Relaxed structures: TcW on amorphous Al2O3

The learned potential PET-MAD made the oxide and the electrode by melting and quenching. DFT then relaxed the atoms toward forces of 0.1 eV/Å.

A periodic stack of oxide and electrode (Al58O87Tc41W40), relaxed in r2SCAN:
226
Lattice="10.5 0 0 0 10.5 0 0 0 28.0265" pbc="T T T"
Al 3.074 9.458 0.214
O 8.857 2.715 0.288
Al 2.524 6.467 0.251
Al 1.635 3.23 0.53
O 4.44 10.416 0.488
O 0.863 6.82 0.633
O 3.417 2.779 0.69
O 6.516 6.956 0.681
O 8.942 8.584 0.699
Al 8.582 10.417 0.699
Al 4.714 1.565 0.758
O 9.089 5.97 0.774
O 1.181 1.555 1.316
O 0.196 4.04 1.372
Al 5.211 5.985 1.376
O 2.033 9.194 1.528
Al 7.547 8.015 1.646
O 3.589 6.548 1.75
O 7.18 9.711 1.862
O 9.318 0.891 2.006
Al 9.367 2.72 2.05
Al 0.021 5.738 1.958
O 5.742 1.586 2.2
O 7.917 3.611 2.698
O 5.878 5.197 2.758
Al 0.474 0.925 2.88
Al 6.423 0.137 3.086
O 1.209 6.258 3.184
O 7.426 7.248 3.248
Al 1.97 9.406 3.204
Al 6.501 2.733 3.342
Al 7.706 5.334 3.376
Al 2.889 6.595 3.376
O 9.451 5.639 3.51
O 2.257 0.623 3.637
O 10.439 2.474 3.615
O 0.236 9.742 3.645
O 7.251 1.307 4.139
O 2.8 8.185 4.161
O 5.14 3.234 4.343
O 3.418 5.215 4.304
O 5.777 9.469 4.291
Al 5.234 5.043 4.465
Al 0.186 6.152 4.679
Al 6.588 7.876 4.687
O 7.065 4.858 4.978
O 5.289 6.755 5.119
Al 0.164 3.014 5.3
Al 2.417 0.875 5.368
Al 10.454 9.42 5.38
O 0.888 4.701 5.504
O 0.463 7.687 5.513
O 4.146 1.042 5.8
Al 7.807 1.319 5.837
Al 2.655 4.925 5.926
Al 5.17 10.083 5.937
O 1.422 2.087 6.046
Al 4.915 2.662 6.021
O 9.027 2.767 5.993
Al 2.36 8.225 5.995
O 1.622 9.883 6.037
O 9.117 10.393 5.988
O 7.517 8.066 6.152
O 6.606 2.637 6.446
Al 7.727 4.049 6.479
O 2.891 6.586 6.527
O 4.136 8.788 6.516
O 6.691 0.08 6.591
O 3.984 4.019 6.652
Al 4.63 7.095 6.806
O 8.698 5.531 6.973
Al 8.037 9.532 7.222
O 5.987 6.493 7.728
Al 7.825 6.999 7.657
O 9.319 8.18 7.898
Tc 1.399 0.724 8.261
Tc 9.046 2.354 8.484
W 9.275 4.707 8.741
Tc 4.74 4.69 8.869
W 0.155 7.761 9.412
Tc 7.882 8.976 9.709
Tc 6.925 3.812 9.783
Tc 2.304 8.976 9.84
W 6.077 6.674 9.881
W 10.267 10.325 9.901
W 0.496 2.417 9.967
W 3.015 6.524 9.975
Tc 2.876 0.931 10.073
W 7.714 1.026 10.155
W 2.873 3.647 10.226
W 5.182 2.043 10.336
W 5.299 9.72 10.316
W 0.732 5.252 10.473
Tc 8.614 6.385 10.521
Tc 9.014 3.641 11.22
W 4.808 4.809 11.602
W 4.514 7.559 11.851
Tc 9.69 8.479 11.91
Tc 1.141 0.354 12.002
Tc 1.601 7.705 11.972
W 7.144 8.234 12.076
Tc 7.145 5.321 12.279
Tc 6.214 0.153 12.448
W 9.078 1.005 12.384
Tc 3.622 2.282 12.373
W 6.524 2.742 12.534
Tc 3.539 9.987 12.477
W 1.017 3.02 12.58
Tc 2.562 5.329 12.843
Tc 10.2 5.658 12.776
W 9.068 3.56 13.758
Tc 8.328 6.929 14.011
Tc 5.243 6.5 14.105
W 0.361 9.35 14.068
W 4.464 3.839 14.293
W 3.065 8.22 14.301
Tc 8.295 9.596 14.277
W 5.593 9.12 14.532
W 2.383 1.188 14.552
Tc 4.913 1.185 14.594
Tc 10.375 1.271 14.646
Tc 0.867 6.898 14.604
W 7.497 1.502 14.829
W 1.163 3.853 15.016
W 6.997 4.513 14.985
Tc 2.947 5.638 15.565
W 9.513 5.553 15.885
W 7.152 7.236 16.328
W 9.544 8.375 16.322
Tc 9.162 3.022 16.466
Tc 1.558 9.494 16.464
Tc 6.108 2.53 16.706
Tc 5.187 5.285 16.659
W 4.388 7.911 16.725
Tc 6.611 10.128 16.688
W 3.903 0.201 16.778
Tc 3.496 3.025 16.796
W 9.211 0.488 17.065
W 1.164 1.729 17.081
Tc 1.303 6.962 17.191
Tc 0.956 4.505 17.581
W 7.478 4.608 17.715
Tc 9.27 6.372 18.28
W 3.27 5.499 18.379
W 7.912 8.91 18.495
Tc 7.509 1.683 18.648
Tc 6.041 6.989 18.698
W 3.035 8.271 18.788
Tc 4.625 1.436 18.869
W 0.127 8.87 18.897
W 9.577 3.178 18.982
Tc 5.258 3.941 18.984
W 2.25 0.287 19.122
Tc 2.431 2.811 19.093
Tc 5.296 9.321 19.1
Tc 10.324 0.712 19.418
O 6.187 0.764 20.144
Al 7.741 5.535 20.176
O 0.094 7.66 20.406
O 2.81 6.047 20.512
O 8.983 4.183 20.677
O 5.162 4.006 21.188
Al 1.442 6.964 21.223
Al 4.29 8.552 21.414
Al 4.053 5.332 21.594
Al 6.687 0.258 21.755
O 8.225 6.297 21.751
O 7.921 9.567 21.822
Al 9.401 4.981 22.18
O 2.511 8.097 22.24
O 0.567 5.667 22.253
Al 8.126 7.96 22.4
O 4.623 6.858 22.48
O 5.059 10.047 22.481
Al 5.898 3.269 22.588
O 7.151 1.905 22.709
O 3.111 4.574 23.003
O 9.205 3.922 23.53
O 4.726 2.3 23.577
O 6.183 4.62 23.626
Al 1.52 5.117 23.612
Al 3.26 7.426 23.729
O 6.875 7.746 23.654
O 9.357 7.744 23.716
Al 4.409 0.455 23.826
Al 8.283 2.558 24.042
Al 3.087 3.006 24.141
Al 5.947 6.287 24.053
O 2.757 1.08 24.287
O 1.654 6.742 24.443
O 1.406 3.586 24.458
Al 0.234 7.801 24.753
O 3.419 9.032 24.766
O 0.529 9.589 24.93
O 9.641 1.686 24.987
O 4.412 6.697 24.963
Al 8.052 7.813 25.06
Al 2.15 10.223 25.217
O 5.38 0.589 25.328
O 8.07 9.635 25.414
Al 5.428 2.384 25.483
O 7.192 2.574 25.474
Al 9.589 0.007 25.623
Al 0.174 3.118 25.626
O 3.95 3.381 25.686
O 7.072 6.447 25.685
Al 4.365 8.062 26.042
O 9.702 7.541 26.186
Al 6.576 10.179 26.302
O 10.006 4.5 26.371
O 5.828 8.682 26.583
O 1.115 2.407 26.976
O 2.159 10.362 26.977
Al 6.598 5.872 27.224
Al 7.355 2.549 27.335
O 9.921 0.081 27.367
O 5.514 2.51 27.425
Al 3.967 3.881 27.392
O 3.234 7.848 27.39
O 7.402 4.388 27.482
O 7.36 0.668 27.557
Al 0.917 0.852 27.775
Al 9.15 4.425 27.84
O 2.414 4.78 27.789
O 4.959 5.311 27.767
Al 9.867 7.348 27.904

A periodic stack of oxide and electrode (Al58O87Tc41W40), relaxed in r2SCAN:
226
Lattice="10.5 0 0 0 10.5 0 0 0 27.5293" pbc="T T T"
O 9.87 0.823 0.024
O 7.053 2.303 0.275
O 6.758 7.398 0.447
O 2.353 1.573 0.454
O 2.127 9.685 0.473
Al 2.111 7.823 0.626
Al 8.213 1.058 0.848
O 4.024 7.86 0.839
Al 0.29 9.857 0.9
O 5.06 3.485 1.146
Al 6.889 3.98 1.138
O 0.207 3.037 1.27
Al 1.365 4.477 1.311
O 2.2 6.204 1.423
O 0.544 8.167 1.612
Al 2.532 0.486 1.885
O 10.361 5.276 2.002
O 6.637 5.423 2.232
Al 7.136 7.086 2.191
O 8.633 0.551 2.433
O 0.827 0.281 2.461
O 7.924 3.421 2.46
Al 9.65 3.721 2.53
Al 4.41 8.195 2.524
Al 4.115 3.239 2.631
O 2.609 4.148 2.664
Al 10.467 6.893 2.657
O 6.133 8.376 2.928
O 3.585 9.672 2.934
O 3.598 1.59 3.005
O 8.729 7.276 2.966
Al 2.639 5.851 3.079
Al 9.979 0.919 3.483
O 4.085 6.703 3.528
O 10.098 2.676 3.892
Al 7.078 4.391 3.875
O 1.266 6.518 3.935
O 5.17 3.776 3.981
Al 4.142 0.369 4.167
O 8.905 5.008 4.357
O 5.948 0.345 4.521
Al 6.396 9.135 4.554
O 6.765 6.1 4.665
Al 8.432 6.756 4.733
Al 5.126 6.533 5.009
O 9.734 0.17 5.093
O 7.56 3.075 5.208
Al 9.423 3.582 5.315
O 7.83 8.519 5.265
O 5.033 8.275 5.373
O 9.959 7.441 5.469
Al 4.302 3.686 5.607
Al 6.63 1.639 5.694
O 2.614 3.534 5.678
Al 0.997 6.599 5.715
O 3.496 10.445 5.747
Al 9.425 9.079 5.79
O 4.991 2.152 6.234
O 0.393 4.947 6.213
O 4.678 5.316 6.163
O 2.184 7.81 6.34
O 10.18 2.529 6.551
Al 3.727 8.799 6.552
O 7.668 0.8 6.867
Al 9.522 0.923 6.941
Al 1.387 3.281 6.91
Al 3.786 1.072 7.185
O 10.133 9.669 7.315
O 2.1 1.641 7.444
Tc 9.969 5.311 8.075
Tc 5.241 5.848 8.086
Tc 5.961 8.224 8.314
W 1.541 8.8 8.284
Tc 7.444 3.697 8.717
W 7.201 0.329 8.962
W 7.861 6.333 8.995
Tc 3.372 6.968 9.174
W 4.19 9.673 9.244
W 1.89 1.071 9.392
Tc 3.557 3.994 9.38
W 9.949 9.902 9.464
Tc 1.097 4.207 9.606
Tc 4.812 1.883 9.689
W 9.938 1.991 9.652
W 0.453 6.882 9.653
Tc 7.822 8.635 10.144
W 8.944 4.563 10.527
W 5.965 4.788 10.472
Tc 5.637 7.326 10.589
W 7.188 2.225 10.74
Tc 1.897 9.074 10.72
Tc 5.851 10.124 11.198
W 3.006 5.711 11.263
Tc 3.491 0.547 11.587
Tc 1.95 2.858 11.553
W 9.868 8.134 11.68
Tc 8.493 0.154 11.818
Tc 0.602 0.541 12.028
Tc 9.655 2.669 12.019
W 4.497 3.191 12.023
Tc 7.865 6.28 12.077
Tc 3.925 8.225 12.126
Tc 0.402 5.189 12.216
Tc 7.124 3.78 12.912
W 5.22 5.943 13.082
W 1.479 7.371 13.069
W 7.014 8.454 13.08
W 6.21 1.369 13.265
Tc 2.121 9.772 13.585
Tc 2.874 4.801 13.698
W 3.299 1.574 13.941
Tc 4.801 9.834 13.894
W 0.967 3.085 13.987
W 9.805 9.484 13.96
Tc 9.195 4.382 14.145
W 9.542 6.82 14.1
W 9.185 1.659 14.285
Tc 5.119 3.578 14.65
Tc 3.378 7.674 14.776
W 6.954 5.867 15.044
W 7.479 10.328 15.001
W 0.843 0.724 15.544
W 1.189 5.608 15.566
W 7.405 3.032 15.798
W 5.648 8.33 15.845
Tc 0.981 8.422 15.753
Tc 4.263 5.661 15.904
W 5.432 1.124 16.123
W 2.815 2.924 16.109
W 8.544 8.071 16.09
W 3.195 10.147 16.314
W 10.365 3.305 16.625
Tc 9.056 5.522 16.603
W 8.736 1.124 17.056
W 5.253 3.849 17.422
Tc 3.353 7.424 17.549
Tc 6.373 6.566 17.691
Tc 7.169 9.509 17.698
Tc 10.145 9.592 17.744
Tc 1.427 1.527 17.816
W 2.164 4.712 17.873
Tc 0.501 6.925 17.863
W 4.058 1.627 18.224
W 7.768 4.054 18.244
Tc 4.727 9.463 18.168
Tc 1.818 9.315 18.449
Tc 6.889 1.723 18.565
W 8.489 7.32 18.71
Tc 10.308 4.514 18.812
Tc 4.327 5.471 18.949
Al 3.127 0.437 20.392
O 4.536 1.826 20.426
O 7.71 8.439 20.366
O 7.305 0.761 20.464
O 1.933 9.66 20.563
Al 8.767 2.213 20.702
O 10.118 3.45 20.713
O 9.801 0.711 20.883
O 4.514 4.537 20.871
Al 8.501 9.891 21.034
O 2.182 1.833 21.172
O 4.582 9.961 21.182
Al 5.737 0.824 21.271
Al 3.582 3.071 21.336
Al 7.383 6.958 21.323
O 5.509 7.095 21.527
Al 0.558 10.118 21.485
Al 0.989 3.035 21.695
O 9.931 8.815 21.753
O 7.174 5.164 21.939
O 2.216 4.277 21.986
Al 5.429 5.402 22.023
Al 4.597 8.482 22.127
O 8.327 2.505 22.538
O 8.056 10.07 22.763
O 6.027 1.415 22.851
O 7.889 7.405 23.001
Al 8.121 4.187 23.075
O 3.958 2.87 23.154
O 3.157 8.451 23.177
O 1.044 10.403 23.212
O 0.635 2.643 23.413
Al 9.146 8.649 23.362
Al 3.161 4.404 23.468
Al 7.693 1.065 23.647
O 5.533 8.848 23.593
O 4.701 5.323 23.657
O 9.538 4.794 23.96
Al 1.674 8.928 23.984
Al 0.436 1.149 24.317
Al 5.033 1.884 24.281
O 0.175 8.048 24.284
Al 6.856 7.993 24.34
Al 0.461 3.981 24.54
O 7.227 4.232 24.641
Al 4.129 9.337 24.639
O 2.026 4.84 24.728
O 3.972 0.595 24.847
O 9.271 0.756 24.761
O 6.581 1.02 25.129
O 8.229 8.82 25.08
Al 5.6 4.935 25.227
O 6.48 6.646 25.49
O 2.526 9.29 25.486
O 5.009 3.229 25.688
Al 8.719 4.481 25.72
O 1.383 1.349 25.764
O 10.134 3.417 26.021
Al 0.024 7.521 25.981
O 5.249 8.886 26.061
O 9.29 6.272 26.198
Al 8.974 10.137 26.174
Al 2.556 5.445 26.371
O 4.306 5.88 26.371
Al 6.052 10.451 26.442
Al 2.802 0.425 26.518
O 1.605 6.96 26.594
Al 7.689 6.529 26.808
O 10.148 8.979 26.88
Al 5.123 7.39 27.04
Al 0.779 2.333 27.248
O 1.917 4.095 27.233
O 7.539 4.798 27.17
O 4.714 0.763 27.282
Al 5.301 2.42 27.277
O 7.565 10.245 27.31

A periodic stack of oxide and electrode (Al58O87Tc41W40), relaxed in r2SCAN:
226
Lattice="10.5 0 0 0 10.5 0 0 0 28.3793" pbc="T T T"
O 6.298 10.42 0.233
O 0.838 0.625 0.28
O 8.5 1.747 0.399
O 6.007 7.284 0.449
Al 6.77 5.732 0.632
Al 6.914 8.763 0.58
Al 9.685 7.006 0.71
Al 10.027 1.38 1.169
Al 2.332 1.335 1.283
O 5.241 4.903 1.322
Al 3.725 5.965 1.274
Al 2.161 8.633 1.466
Al 7.349 0.799 1.646
O 8.354 6.133 1.593
O 0.678 7.5 1.693
O 6.203 2.048 2.027
O 3.339 2.68 1.976
Al 5.059 3.285 2.239
O 3.503 7.607 2.152
O 7.314 9.472 2.183
O 2.446 10.254 2.234
O 0.804 2.046 2.345
O 2.445 5.17 2.332
O 9.067 0.852 2.576
Al 1.253 6.303 3.001
Al 8.531 5.821 3.307
Al 2.678 3.564 3.423
O 10.286 5.448 3.51
Al 10.265 1.388 3.726
O 4.443 4.003 3.789
O 7.641 4.441 3.826
Al 7.273 8.943 3.844
Al 3.886 7.871 3.95
Al 2.443 0.198 3.965
O 8.318 7.423 4.143
O 5.755 8.037 4.141
O 1.903 7.397 4.227
O 2.867 1.86 4.397
O 0.725 0.079 4.511
O 3.56 9.533 4.657
O 1.74 4.357 4.821
O 9.973 2.642 4.897
O 7.65 10.297 4.875
Al 10.465 4.37 4.999
O 4.132 6.561 5.204
Al 4.636 4.875 5.28
O 5.704 1.935 5.425
Al 7.596 4.292 5.559
Al 4.049 2.109 5.72
O 9.097 5.369 5.824
Al 5.76 7.221 5.779
Al 8.814 7.151 5.846
Al 7.1 1.087 5.925
O 6.206 5.356 5.922
Al 1.463 7.503 5.935
O 10.252 8.131 6.024
Al 0.353 9.852 6.129
O 3.742 3.773 6.356
O 7.989 2.749 6.507
Al 3.625 9.613 6.515
O 1.936 9.089 6.563
O 7.337 7.642 6.698
O 5.094 8.675 6.715
Al 9.763 2.353 6.803
Al 2.103 4.418 6.764
O 3.52 0.852 6.869
O 0.41 3.75 6.919
O 10.101 0.639 6.991
O 1.849 6.183 6.965
O 7.152 0.196 7.454
Al 6.568 9.025 7.732
W 3.419 1.149 8.877
Tc 6.984 6.757 8.936
Tc 7.533 3.412 9.063
W 0.22 4.292 9.072
W 2.129 6.32 9.12
Tc 10.406 0.167 9.268
W 3.293 4.016 9.407
W 7.405 0.449 9.473
Tc 4.363 7.366 9.513
W 10.431 7.451 9.864
W 4.946 9.887 9.883
Tc 5.653 4.955 10.036
W 1.92 9.611 10.06
Tc 1.54 1.94 10.232
W 8.616 5.37 10.226
W 5.687 2.149 10.373
W 8.018 8.503 10.387
W 9.431 2.534 10.454
Tc 1.034 4.748 11.339
W 9.842 9.988 11.605
Tc 3.681 0.906 11.71
W 3.73 6.063 11.681
W 3.609 3.41 11.81
W 6.4 6.818 11.899
Tc 1.482 7.41 11.898
Tc 3.847 8.572 11.945
Tc 7.074 4.011 12.023
W 6.309 10.018 12.043
Tc 8.05 1.35 12.287
W 9.216 6.821 12.325
W 1.124 2.318 12.822
W 1.726 10.218 12.757
W 9.505 3.928 13.015
Tc 5.656 2.012 13.159
W 8.075 8.853 13.553
Tc 4.216 10.298 13.941
W 2.691 5.023 13.958
Tc 0.336 5.918 14.007
Tc 5.449 7.963 13.996
W 5.273 4.575 14.108
W 0.146 8.643 14.074
W 9.711 1.157 14.302
W 3.359 2.327 14.338
W 7.571 5.872 14.354
Tc 7.565 3.02 14.512
Tc 2.676 8.046 14.642
Tc 6.789 0.184 14.857
Tc 1.714 0.234 15.31
Tc 1.136 3.306 15.254
Tc 9.341 7.134 15.79
Tc 4.625 6.527 15.936
W 5.378 1.941 15.987
W 9.433 4.318 16.002
Tc 6.948 8.238 16.124
Tc 9.124 9.952 16.099
W 1.747 6.115 16.351
W 4.362 9.629 16.376
W 3.667 4.181 16.589
Tc 8.139 1.943 16.733
Tc 6.556 4.289 16.661
W 0.705 8.585 16.703
Tc 0.223 1.555 17.035
Tc 2.974 1.775 17.002
Tc 6.879 0.018 17.726
Tc 7.794 6.075 17.797
W 1.148 3.898 17.969
W 3.15 7.83 17.952
Tc 10.317 6.146 18.165
Tc 5.763 8.124 18.24
Tc 1.896 10.173 18.237
W 8.708 8.494 18.285
W 4.935 5.668 18.421
Tc 4.467 0.268 18.514
Tc 5.691 2.775 18.454
W 8.916 3.324 18.617
W 9.411 0.55 18.872
Tc 2.583 5.85 19.246
Tc 3.381 3.269 19.346
Tc 0.565 8.193 19.304
Tc 1.51 1.844 19.462
Tc 6.967 4.685 19.619
Al 8.323 9.42 20.78
O 9.649 0.207 21.113
Al 8.278 1.719 21.174
O 2.944 6.377 21.341
O 0.222 8.296 21.327
O 3.841 3.541 21.518
O 6.898 5.558 21.535
O 7.273 0.167 21.595
O 4.731 0.96 21.639
O 6.95 2.967 21.573
O 2.574 9.6 21.591
O 1.369 1.443 21.667
O 5.243 8.41 21.714
Al 0.709 9.979 21.767
Al 3.409 8.027 21.863
Al 3.018 0.778 21.977
Al 5.286 2.648 21.989
Al 6.551 7.178 22.134
O 8.112 8.09 22.059
O 9.287 2.912 22.153
Al 5.748 10.104 22.21
Al 2.969 4.872 22.273
Al 9.696 7.313 22.33
Al 8.017 4.334 22.458
O 9.412 5.579 22.516
Al 0.475 2.727 22.577
O 1.315 4.33 22.78
O 0.774 9.816 23.545
O 3.167 7.777 23.623
Al 0.217 5.417 23.727
O 0.331 7.177 23.741
O 3.026 0.974 23.76
O 5.33 2.623 23.766
O 3.804 5.13 23.819
O 6.086 7.044 23.856
O 5.49 10.204 23.932
O 7.558 4.539 24.14
O 0.502 2.149 24.241
Al 1.58 8.257 24.471
Al 1.5 0.555 24.611
Al 4.391 6.723 24.573
Al 4.57 1.219 24.663
Al 4.771 3.962 24.828
Al 6.974 5.92 24.979
O 0.077 4.82 25.363
Al 5.618 9.329 25.511
O 2.077 9.554 25.645
O 3.861 2.712 25.683
O 5.403 5.396 25.654
Al 0.323 2.999 25.826
O 8.37 6.572 25.934
O 1.943 6.908 25.87
O 4.487 7.971 25.938
O 7.178 9.029 26.098
O 4.837 0.279 26.188
O 1.352 1.345 26.303
Al 8.668 8.353 26.564
O 10.163 9.225 26.551
O 9.273 3.235 26.662
Al 9.158 5.105 26.684
Al 2.723 2.366 26.917
O 1.665 3.786 26.998
Al 1.503 5.592 27.029
Al 3.038 7.821 26.952
Al 1.087 10.053 27.137
O 6.217 2.418 27.272
Al 7.799 2.911 27.636
Al 5.276 1.05 27.713
O 7.695 4.726 27.849
O 10.376 5.923 27.814
O 2.936 6.278 28.067
O 2.266 8.933 28.12
O 3.479 1.417 28.195
O 8.571 8.188 28.373

A periodic stack of oxide and electrode (Al58O87Tc41W40), relaxed in r2SCAN:
226
Lattice="10.5 0 0 0 10.5 0 0 0 27.8545" pbc="T T T"
O 8.094 3.285 0.024
O 8.3 0.562 0.268
O 5.411 3.359 0.437
Al 5.111 5.214 0.518
O 5.958 6.764 0.536
Al 7.748 7.155 0.517
O 3.366 5.244 0.945
O 4.509 0.89 1.144
Al 2.125 7.736 1.135
O 3.771 8.664 1.072
O 0.734 6.471 1.188
Al 2.908 10.284 1.284
Al 0.803 2.165 1.422
Al 6.929 3.29 1.35
O 7.155 8.736 1.437
Al 5.418 8.241 1.713
O 1.382 9.26 1.75
Al 8.566 0.863 1.95
O 1.643 3.559 1.926
O 2.117 1.165 2.161
O 6.539 4.776 2.163
O 8.532 6.891 2.173
O 7.005 1.743 2.314
Al 2.258 5.168 2.419
O 9.873 1.988 2.458
Al 10.197 6.465 2.648
O 9.282 9.956 2.635
Al 5.414 0.935 2.654
O 2.647 6.912 2.688
Al 8.296 8.549 2.831
O 5.439 9.729 3.026
Al 2.728 2.561 3.231
O 5.284 7.149 3.225
Al 0.613 9.443 3.434
O 3.364 4.227 3.534
O 0.694 5.359 3.588
Al 6.541 5.89 3.552
O 4.378 1.812 3.804
O 10.096 7.902 3.777
Al 3.507 7.545 4.092
Al 10.248 1.936 4.231
O 2.28 9.018 4.226
O 1.458 2.433 4.533
O 7.542 8.433 4.467
O 8.097 5.846 4.587
O 0.058 0.22 4.705
Al 5.951 9.264 4.676
O 8.7 2.626 4.861
O 5.818 4.938 4.902
Al 4.082 4.684 5.071
Al 8.997 7.454 5.25
O 6.336 0.433 5.258
Al 1.206 5.539 5.256
O 2.951 6.113 5.257
O 4.45 8.548 5.366
Al 7.553 4.237 5.452
Al 4.918 1.747 5.573
Al 2.952 9.533 5.794
Al 7.673 1.488 5.863
O 6.445 2.775 6.076
O 3.672 3.224 6.087
O 10.421 6.465 6.084
O 3.722 0.555 6.242
Al 1.875 2.701 6.284
O 0.89 4.189 6.368
O 9.517 8.705 6.485
Al 10.427 10.369 6.501
O 1.471 9.199 6.731
O 8.886 0.82 6.918
O 8.357 4.571 6.977
O 1.07 1.341 7.118
Al 0.414 7.814 7.296
Al 10.044 4.917 7.5
Tc 6.493 4.213 8.234
Tc 4.01 0.715 8.336
Tc 4.168 3.178 8.454
Tc 8.512 1.151 8.937
W 1.549 1.393 9.102
Tc 4.16 6.961 9.218
Tc 0.902 6.099 9.413
W 6.814 6.463 9.451
Tc 9.395 8.224 9.491
Tc 1.632 8.596 9.617
W 6.022 1.611 9.71
Tc 2.304 3.952 9.936
W 7.309 9.604 9.88
W 10.193 3.235 10.078
W 4.089 9.52 10.11
Tc 10.277 0.068 10.26
W 7.608 3.672 10.274
W 4.888 4.697 10.466
W 9.199 5.98 10.644
W 3.68 1.983 10.915
Tc 5.751 7.965 11.223
Tc 3.061 6.511 11.251
Tc 2.165 10.335 11.568
W 8.267 1.228 11.807
Tc 0.809 5.115 11.823
W 0.592 7.916 11.783
Tc 6.975 5.731 11.955
Tc 0.947 2.257 12.083
W 8.303 8.451 12.074
W 5.954 0.053 12.278
Tc 5.76 3.054 12.324
Tc 8.884 3.614 12.63
W 2.961 3.941 12.767
Tc 3.914 8.468 12.885
W 10.464 10.384 13.001
Tc 4.672 5.833 13.241
W 3.664 1.06 13.379
Tc 9.166 6.101 13.477
Tc 1.9 6.759 13.844
Tc 6.574 7.635 13.977
Tc 2.037 9.445 14.147
Tc 8.035 10.074 14.162
W 0.579 4.329 14.266
W 6.915 4.633 14.271
W 9.726 1.864 14.417
Tc 7.16 1.967 14.42
W 9.901 8.255 14.587
W 4.752 2.972 14.833
Tc 5.279 10.217 14.863
W 1.932 2.294 15.106
Tc 2.914 5.086 15.427
W 4.255 7.788 15.455
Tc 8.944 3.899 15.715
W 0.291 0.004 16.036
Tc 5.362 5.494 16.072
Tc 10.391 6.188 16.062
W 7.908 6.436 16.101
W 3.06 0.219 16.285
Tc 7.039 8.918 16.265
W 1.754 8.013 16.429
Tc 8.319 0.901 16.68
Tc 6.7 3.209 16.883
W 5.656 0.923 17.163
Tc 3.827 3.245 17.212
W 1.12 4.173 17.177
W 9.563 8.656 17.434
Tc 1.46 1.616 17.849
Tc 4.345 9.053 17.762
W 3.425 6.117 17.933
W 9.448 2.839 18.005
W 6.129 7.311 18.099
Tc 8.682 5.242 18.256
Tc 1.037 6.464 18.445
Tc 6.094 4.962 18.561
W 7.339 9.855 18.58
W 1.753 9.078 18.729
W 10.133 0.315 18.929
W 3.507 0.871 19.087
W 2.846 3.902 19.231
Tc 7.603 1.822 19.305
W 5.253 2.666 19.399
O 9.67 6.147 19.945
Al 9.158 7.877 19.874
O 1.615 8.471 20.938
O 10.426 0.6 20.95
O 2.963 0.476 21.075
Al 1.388 10.183 21.271
O 7.935 2.1 21.411
Al 9.669 5.141 21.39
O 8.775 8.517 21.416
Al 3.878 1.921 21.597
O 7.877 4.744 21.565
Al 9.623 1.927 21.73
O 5.322 3.166 21.659
O 10.463 3.505 21.715
O 1.172 5.856 21.789
O 2.916 3.426 22.05
O 6.364 7.424 22.117
Al 2.226 7.289 22.208
Al 6.99 3.365 22.271
Al 1.438 4.247 22.402
O 3.719 6.051 22.584
O 3.668 8.515 22.643
Al 7.582 8.675 22.64
Al 4.41 4.424 22.654
Al 7.537 6.103 22.779
O 9.365 5.957 22.93
Al 4.89 7.314 23.067
O 1.571 10.448 23.073
O 4.214 1.117 23.251
O 6.175 5.002 23.329
Al 3.316 10.074 23.341
O 7.099 10.138 23.347
O 9.572 1.297 23.445
O 6.793 2.372 23.876
O 7.874 7.533 24.024
O 1.34 7.576 24.012
Al 7.889 0.966 24.053
O 1.064 4.627 24.065
Al 0.148 6.227 24.065
Al 0.531 0.721 24.252
Al 5.09 2.13 24.431
O 4.417 3.76 24.362
O 5.335 7.005 24.799
O 1.243 2.114 25.138
Al 5.396 5.17 25.13
O 3.297 9.47 25.052
Al 0.561 3.761 25.484
Al 7.029 7.277 25.505
Al 1.691 8.63 25.498
O 9.947 5.961 25.643
O 0.766 10.184 25.658
O 8.186 0.706 25.781
O 9.39 3.32 25.84
O 7.052 5.452 25.904
O 4.811 1.396 26.024
Al 4.285 10.152 26.344
Al 8.536 4.731 26.592
O 4.415 5.037 26.622
Al 1.601 1.195 26.651
O 7.919 8.153 26.802
O 5.815 9.582 26.772
O 1.231 4.718 26.859
Al 8.932 1.904 27
O 1.526 7.65 27.001
Al 7.5 9.922 26.979
O 2.805 0.069 27.339
O 2.808 2.643 27.307
Al 2.877 4.42 27.308
Al 0.26 6.269 27.255
O 0.215 1.714 27.672
Al 4.422 2.053 27.665
O 8.987 5.901 27.835
